Relaxed point defects in FeSi2Al2W (Pmma)

Each is one defect in a periodic cell, named by the atoms that it adds and removes. Nearby atoms may have rearranged, and its site needn't be the most stable one. Unless it was free, the lattice is the bulk crystal's, which may come from another functional.

One interstitial H atom (Al16Fe8HSi16W8, net moment 0.8 μB), relaxed in r2SCAN with the lattice free:
49
Lattice="0 -8.8329 0 0 4.4165 -8.1516 8.821 -8.8329 8.1516" pbc="T T T"
Fe 1.089 -4.42 -6.365
Fe 1.108 -0.003 -6.365
Al 3.203 -4.42 -4.883
Al 3.316 -0.003 -4.89
Al 1.099 -6.628 -4.828
Al 1.099 -2.211 -4.828
Al 3.307 -6.617 -3.344
Al 1.053 -4.42 -3.268
Al 3.307 -2.222 -3.344
Al 1.144 -0.003 -3.268
W 1.099 -6.628 -1.888
W 5.509 -6.633 -1.883
W 1.099 -2.211 -1.888
W 5.509 -2.207 -1.883
Fe 3.304 -8.836 -1.807
Fe 3.303 -4.42 -1.804
Si 7.718 -11.043 -0.698
Si 1.093 -8.836 -0.677
Si 5.509 -8.836 -0.685
Si 3.301 -6.629 -0.698
Si 7.718 -6.629 -0.698
Si 1.105 -4.42 -0.677
Si 3.301 -2.21 -0.698
Si 5.509 -4.42 -0.633
Si 5.509 -11.046 0.677
Si 3.286 -8.836 0.652
Si 7.732 -8.836 0.652
Si 1.099 -6.628 0.685
Si 5.509 -6.626 0.677
Si 3.295 -4.42 0.665
Si 7.723 -4.42 0.665
Si 1.099 -2.211 0.685
Fe 5.509 -8.836 1.721
Fe 5.509 -4.42 1.787
W 3.313 -11.036 1.874
W 7.705 -11.036 1.874
W 3.313 -6.636 1.874
W 7.705 -6.636 1.874
Al 7.702 -13.252 3.262
Al 5.509 -11.115 3.327
H 5.509 -8.836 3.305
Al 7.815 -8.836 3.268
Al 5.509 -6.557 3.327
Al 7.711 -11.034 4.807
Al 7.711 -6.638 4.807
Al 5.509 -13.252 4.895
Al 5.509 -8.836 5.026
Fe 7.715 -13.252 6.345
Fe 7.715 -8.836 6.348
